Relaxed structures: NaYSeTe

Biaxial strain was applied to NaYSeTe in the (001) plane. Positive strain is tensile. Indices refer to the conventional cell of the ordered crystal (I212121). The atoms and the rest of the lattice relaxed, so that the only stress is the imposed one.

NaYSeTe (I212121), relaxed in r2SCAN:
{"group": "I2_12_12_1", "cell": {"a": 7.504, "b": 7.56, "c": 9.537}, "sites": [["Na", "4c", 0, 0.25, 0.4159], ["Se", "4b", 0.25, 0.4756, 0], ["Te", "4a", 0.2407, 0, 0.75], ["Y", "4c", 0, 0.25, 0.8968]]}

NaYSeTe (I212121), -1.6% biaxial strain in the (001) plane, relaxed in r2SCAN:
{"group": "I2_12_12_1", "cell": {"a": 7.383, "b": 7.438, "c": 10.101}, "sites": [["Na", "4c", 0, 0.25, 0.4102], ["Se", "4b", 0.25, 0.4742, 0], ["Te", "4a", 0.242, 0, 0.75], ["Y", "4c", 0, 0.25, 0.892]]}

NaYSeTe (I212121), -1.6% biaxial strain in the (001) plane, relaxed in PBEsol (doubtful: it relaxed to a cell whose proportions differ from the given one's by over 8%):
{"group": "I2_12_12_1", "cell": {"a": 7.397, "b": 7.425, "c": 9.146}, "sites": [["Na", "4c", 0, 0.25, 0.4232], ["Se", "4b", 0.25, 0.4809, 0], ["Te", "4a", 0.2463, 0, 0.75], ["Y", "4c", 0, 0.25, 0.8998]]}

NaYSeTe (I212121), -0.8% biaxial strain in the (001) plane, relaxed in r2SCAN:
{"group": "I2_12_12_1", "cell": {"a": 7.443, "b": 7.499, "c": 9.777}, "sites": [["Na", "4c", 0, 0.25, 0.4135], ["Se", "4b", 0.25, 0.4754, 0], ["Te", "4a", 0.2417, 0, 0.75], ["Y", "4c", 0, 0.25, 0.8944]]}

NaYSeTe (I212121), -0.8% biaxial strain in the (001) plane, relaxed in PBEsol (doubtful: it relaxed to a cell whose proportions differ from the given one's by over 8%):
{"group": "I2_12_12_1", "cell": {"a": 7.457, "b": 7.486, "c": 8.962}, "sites": [["Na", "4c", 0, 0.25, 0.4245], ["Se", "4b", 0.25, 0.4809, 0], ["Te", "4a", 0.2446, 0, 0.75], ["Y", "4c", 0, 0.25, 0.9028]]}

NaYSeTe (I212121), +0.8% biaxial strain in the (001) plane, relaxed in r2SCAN:
{"group": "I2_12_12_1", "cell": {"a": 7.563, "b": 7.62, "c": 9.367}, "sites": [["Na", "4c", 0, 0.25, 0.4176], ["Se", "4b", 0.25, 0.4751, 0], ["Te", "4a", 0.2392, 0, 0.75], ["Y", "4c", 0, 0.25, 0.8988]]}

NaYSeTe (I212121), +0.8% biaxial strain in the (001) plane, relaxed in PBEsol:
{"group": "I2_12_12_1", "cell": {"a": 7.578, "b": 7.606, "c": 8.754}, "sites": [["Na", "4c", 0, 0.25, 0.4263], ["Se", "4b", 0.25, 0.4787, 0], ["Te", "4a", 0.2403, 0, 0.75], ["Y", "4c", 0, 0.25, 0.9067]]}

NaYSeTe (I212121), +1.6% biaxial strain in the (001) plane, relaxed in r2SCAN:
{"group": "I2_12_12_1", "cell": {"a": 7.623, "b": 7.68, "c": 9.242}, "sites": [["Na", "4c", 0, 0.25, 0.4188], ["Se", "4b", 0.25, 0.474, 0], ["Te", "4a", 0.2373, 0, 0.75], ["Y", "4c", 0, 0.25, 0.9004]]}

NaYSeTe (I212121), +1.6% biaxial strain in the (001) plane, relaxed in PBEsol:
{"group": "I2_12_12_1", "cell": {"a": 7.638, "b": 7.667, "c": 8.691}, "sites": [["Na", "4c", 0, 0.25, 0.4268], ["Se", "4b", 0.25, 0.477, 0], ["Te", "4a", 0.2379, 0, 0.75], ["Y", "4c", 0, 0.25, 0.908]]}

NaYSeTe (I212121), +1.6% biaxial strain in the (001) plane, other dimensions held, relaxed in r2SCAN:
{"group": "I2_12_12_1", "cell": {"a": 7.623, "b": 7.68, "c": 9.542}, "sites": [["Na", "4c", 0, 0.25, 0.4147], ["Se", "4b", 0.25, 0.4708, 0], ["Te", "4a", 0.2352, 0, 0.75], ["Y", "4c", 0, 0.25, 0.8973]]}

NaYSeTe (I212121), +1.6% biaxial strain in the (001) plane, other dimensions held, relaxed in PBEsol (doubtful: it relaxed to a cell whose proportions differ from the given one's by over 8%):
{"group": "I2_12_12_1", "cell": {"a": 7.638, "b": 7.667, "c": 8.841}, "sites": [["Na", "4c", 0, 0.25, 0.4247], ["Se", "4b", 0.25, 0.4754, 0], ["Te", "4a", 0.2369, 0, 0.75], ["Y", "4c", 0, 0.25, 0.9055]]}
